Relaxed structures: P213 RuSi(100) on Fd-3m Si(111)

3 cells of RuSi(100) on 5 of Si(111), with [011] along [1-21]; the film is strained by +0.1% and −3.7% in the plane and +2.6% along its normal. The learned potential PET-MAD placed the film on the substrate, for up to three pairs of terminations. DFT then relaxed up to 6 Å on each side of the interface, with the rest of the substrate held and the rest of the film rigid, and the same atoms of each slab alone.

The interface (5 H, 60 Ru and 140 Si atoms), relaxed in r2SCAN+rVV10:
205
Lattice="0 6.6516 0 -9.6007 -3.3258 0 0 0 61.44" pbc="T T F"
H -9.589 -3.32 6.554
H -7.669 0.006 6.554
H -3.829 0.006 6.554
H -5.749 3.332 6.554
H -1.909 3.332 6.554
Si -9.592 -3.322 8.048
Si -7.672 0.004 8.048
Si -3.832 0.004 8.048
Si -5.752 3.33 8.048
Si -1.911 3.33 8.048
Si -7.673 -2.215 8.804
Si -9.593 1.111 8.804
Si -5.753 1.111 8.804
Si -1.913 1.111 8.804
Si -3.833 4.437 8.804
Si -7.671 -2.214 11.153
Si -9.591 1.112 11.153
Si -5.751 1.112 11.153
Si -1.911 1.112 11.153
Si -3.831 4.438 11.153
Si -9.591 -1.106 11.933
Si -5.751 -1.106 11.933
Si -7.671 2.22 11.933
Si -3.831 2.22 11.933
Si -1.911 5.546 11.933
Si -5.76 -1.109 14.279
Si -7.681 2.217 14.279
Si -3.84 2.217 14.279
Si 0 2.217 14.279
Si -1.92 5.543 14.279
Si -7.681 0 15.063
Si -3.84 0 15.063
Si 0 0 15.063
Si -5.76 3.326 15.063
Si -1.92 3.326 15.063
Si -7.681 0 17.415
Si -3.84 0 17.415
Si 0 0 17.415
Si -5.76 3.326 17.415
Si -1.92 3.326 17.415
Si -7.681 -2.217 18.199
Si -5.76 1.109 18.199
Si -1.92 1.109 18.199
Si -3.84 4.434 18.199
Si 0 4.434 18.199
Si -7.681 -2.217 20.551
Si -5.76 1.109 20.551
Si -1.92 1.109 20.551
Si -3.84 4.434 20.551
Si 0 4.434 20.551
Si -5.76 -1.109 21.334
Si -7.681 2.217 21.334
Si -3.84 2.217 21.334
Si 0 2.217 21.334
Si -1.92 5.543 21.334
Si -5.76 -1.109 23.686
Si -7.681 2.217 23.686
Si -3.84 2.217 23.686
Si 0 2.217 23.686
Si -1.92 5.543 23.686
Si -7.681 0 24.47
Si -3.84 0 24.47
Si 0 0 24.47
Si -5.76 3.326 24.47
Si -1.92 3.326 24.47
Si -7.685 0.018 26.8
Si -3.81 -0.037 26.823
Si -5.76 3.365 26.813
Si -0.035 6.626 26.824
Si -1.927 3.353 26.869
Si -7.735 -2.206 27.506
Si -5.72 1.121 27.461
Si -1.926 1.135 27.638
Si -9.573 1.099 27.682
Si -3.858 4.424 27.725
Si -7.854 -2.168 29.808
Si -5.685 1.129 29.752
Si -2.053 0.895 29.962
Si -9.598 1.076 30.066
Si -3.86 4.409 30.15
Si -5.931 -1.059 30.453
Si -7.522 2.311 30.551
Si -1.887 5.449 30.936
Si -4.032 2.186 31.025
Si -9.461 -1.052 31.125
Ru -1.944 1.431 32.213
Ru -8.469 1.286 32.386
Ru -5.148 4.502 32.375
Si -6.236 0.192 32.639
Si -9.36 -3.125 32.754
Si -2.948 3.575 32.776
Si -6.881 2.993 33.239
Si -3.773 -0.366 33.348
Ru -4.576 1.848 33.428
Ru -1.485 5.293 33.438
Ru -7.827 -1.418 33.502
Si -0.531 3.075 33.455
Ru -6.939 1.114 34.793
Ru -0.58 1.124 34.82
Si -5.929 -1.332 34.944
Ru -3.743 4.399 34.875
Si -9.141 2.026 34.963
Si -2.768 2.026 35.02
Si -8.5 -0.727 35.754
Si -2.119 -0.715 35.765
Si -5.331 2.597 35.756
Ru -4.472 0.344 35.915
Ru -7.674 3.674 35.916
Ru -1.246 3.691 35.929
Ru -8.497 1.208 37.177
Ru -2.105 1.206 37.192
Ru -5.316 4.534 37.19
Si -9.53 -3.013 37.37
Si -6.335 0.313 37.368
Si -3.14 3.643 37.368
Si -3.725 -0.271 38.152
Si -6.925 3.055 38.152
Si -0.524 3.055 38.152
Ru -7.779 -1.35 38.32
Ru -4.579 1.976 38.32
Ru -1.378 5.302 38.32
Ru -6.962 1.129 39.578
Ru -0.562 1.129 39.578
Ru -3.762 4.455 39.578
Si -5.933 -1.296 39.786
Si -9.133 2.03 39.786
Si -2.732 2.03 39.786
Si -8.536 -0.717 40.562
Si -2.136 -0.717 40.562
Si -5.336 2.609 40.562
Ru -4.479 0.363 40.732
Ru -7.679 3.688 40.732
Ru -1.278 3.688 40.732
Ru -8.495 1.206 41.991
Ru -2.095 1.206 41.991
Ru -5.295 4.531 41.991
Si -9.524 -3.019 42.195
Si -6.324 0.307 42.195
Si -3.124 3.633 42.195
Si -3.725 -0.271 42.976
Si -6.925 3.055 42.976
Si -0.524 3.055 42.976
Ru -7.779 -1.35 43.144
Ru -4.579 1.976 43.144
Ru -1.378 5.302 43.144
Ru -6.962 1.129 44.402
Ru -0.562 1.129 44.402
Ru -3.762 4.455 44.402
Si -5.933 -1.296 44.61
Si -9.133 2.03 44.61
Si -2.732 2.03 44.61
Si -8.536 -0.717 45.386
Si -2.136 -0.717 45.386
Si -5.336 2.609 45.386
Ru -4.479 0.363 45.556
Ru -7.679 3.688 45.556
Ru -1.278 3.688 45.556
Ru -8.495 1.206 46.815
Ru -2.095 1.206 46.815
Ru -5.295 4.531 46.815
Si -9.524 -3.019 47.019
Si -6.324 0.307 47.019
Si -3.124 3.633 47.019
Si -3.725 -0.271 47.8
Si -6.925 3.055 47.8
Si -0.524 3.055 47.8
Ru -7.779 -1.35 47.967
Ru -4.579 1.976 47.967
Ru -1.378 5.302 47.967
Ru -6.962 1.129 49.226
Ru -0.562 1.129 49.226
Ru -3.762 4.455 49.226
Si -5.933 -1.296 49.434
Si -9.133 2.03 49.434
Si -2.732 2.03 49.434
Si -8.534 -0.715 50.206
Si -2.133 -0.715 50.206
Si -5.334 2.611 50.206
Ru -4.468 0.352 50.37
Ru -7.669 3.678 50.37
Ru -1.268 3.678 50.37
Ru -8.507 1.233 51.629
Ru -2.106 1.233 51.629
Ru -5.306 4.559 51.629
Si -9.54 -2.992 51.804
Si -6.34 0.334 51.804
Si -3.14 3.66 51.804
Ru -7.82 -1.321 52.672
Si -3.718 -0.259 52.659
Ru -4.619 2.005 52.672
Si -6.918 3.067 52.659
Si -0.518 3.067 52.659
Ru -1.419 5.331 52.672
Ru -6.975 1.029 54.031
Ru -0.574 1.029 54.031
Ru -3.775 4.354 54.031
Si -5.907 -1.231 54.186
Si -9.107 2.095 54.186
Si -2.707 2.095 54.186
Si -8.514 -0.733 54.927
Ru -4.253 0.411 54.935
Si -5.314 2.593 54.927
Ru -7.453 3.737 54.935
Ru -1.053 3.737 54.935
Si -2.114 5.918 54.927

The strained slab of P213 RuSi(100) alone (60 Ru and 60 Si atoms), relaxed in r2SCAN+rVV10:
120
Lattice="0 6.6516 0 -9.6007 -3.3258 0 0 0 35.84" pbc="T T F"
Ru -8.451 1.371 6.707
Ru -2.05 1.371 6.707
Ru -5.251 4.697 6.707
Si -9.474 -3.083 6.808
Si -6.274 0.242 6.808
Si -3.074 3.568 6.808
Si -3.732 -0.249 7.465
Si -6.932 3.077 7.465
Si -0.531 3.077 7.465
Ru -7.882 -1.375 7.703
Ru -4.681 1.95 7.703
Ru -1.481 5.276 7.703
Si -5.923 -1.314 9.033
Ru -6.94 1.093 9.019
Ru -0.539 1.093 9.019
Si -9.124 2.012 9.033
Si -2.723 2.012 9.033
Ru -3.739 4.419 9.019
Si -8.507 -0.724 9.924
Si -2.107 -0.724 9.924
Si -5.307 2.602 9.924
Ru -4.479 0.335 10.081
Ru -7.679 3.661 10.081
Ru -1.279 3.661 10.081
Ru -8.53 1.208 11.337
Ru -2.13 1.208 11.337
Ru -5.33 4.534 11.337
Si -9.558 -3.023 11.499
Si -6.358 0.302 11.499
Si -3.158 3.628 11.499
Si -3.747 -0.28 12.303
Si -6.947 3.046 12.303
Si -0.547 3.046 12.303
Ru -7.801 -1.359 12.471
Ru -4.601 1.967 12.471
Ru -1.401 5.293 12.471
Ru -6.984 1.12 13.729
Ru -0.584 1.12 13.729
Ru -3.784 4.446 13.729
Si -5.955 -1.305 13.937
Si -9.155 2.021 13.937
Si -2.755 2.021 13.937
Si -8.558 -0.726 14.713
Si -2.158 -0.726 14.713
Si -5.358 2.6 14.713
Ru -4.501 0.354 14.883
Ru -7.701 3.679 14.883
Ru -1.301 3.679 14.883
Ru -8.518 1.197 16.142
Ru -2.117 1.197 16.142
Ru -5.317 4.522 16.142
Si -9.546 -3.028 16.346
Si -6.346 0.298 16.346
Si -3.146 3.624 16.346
Si -3.747 -0.28 17.127
Si -6.947 3.046 17.127
Si -0.547 3.046 17.127
Ru -7.801 -1.359 17.294
Ru -4.601 1.967 17.294
Ru -1.401 5.293 17.294
Ru -6.984 1.12 18.553
Ru -0.584 1.12 18.553
Ru -3.784 4.446 18.553
Si -5.955 -1.305 18.761
Si -9.155 2.021 18.761
Si -2.755 2.021 18.761
Si -8.558 -0.726 19.536
Si -2.158 -0.726 19.536
Si -5.358 2.6 19.536
Ru -4.501 0.354 19.707
Ru -7.701 3.679 19.707
Ru -1.301 3.679 19.707
Ru -8.518 1.197 20.966
Ru -2.117 1.197 20.966
Ru -5.317 4.522 20.966
Si -9.546 -3.028 21.169
Si -6.346 0.298 21.169
Si -3.146 3.624 21.169
Si -3.747 -0.28 21.951
Si -6.947 3.046 21.951
Si -0.547 3.046 21.951
Ru -7.801 -1.359 22.118
Ru -4.601 1.967 22.118
Ru -1.401 5.293 22.118
Ru -6.984 1.12 23.377
Ru -0.584 1.12 23.377
Ru -3.784 4.446 23.377
Si -5.955 -1.305 23.585
Si -9.155 2.021 23.585
Si -2.755 2.021 23.585
Si -8.556 -0.724 24.357
Si -2.156 -0.724 24.357
Si -5.356 2.602 24.357
Ru -4.491 0.343 24.52
Ru -7.691 3.669 24.52
Ru -1.29 3.669 24.52
Ru -8.529 1.224 25.78
Ru -2.128 1.224 25.78
Ru -5.329 4.55 25.78
Si -9.562 -3.001 25.954
Si -6.362 0.325 25.954
Si -3.162 3.651 25.954
Ru -7.842 -1.33 26.823
Si -3.74 -0.268 26.809
Ru -4.642 1.996 26.823
Si -6.941 3.057 26.809
Si -0.54 3.058 26.809
Ru -1.441 5.322 26.823
Ru -6.997 1.02 28.181
Ru -0.597 1.02 28.181
Ru -3.797 4.346 28.181
Si -5.929 -1.24 28.337
Si -9.13 2.086 28.337
Si -2.729 2.086 28.337
Si -8.537 -0.742 29.078
Ru -4.275 0.402 29.086
Si -5.336 2.584 29.078
Ru -7.475 3.728 29.086
Ru -1.075 3.728 29.086
Si -2.136 5.91 29.078
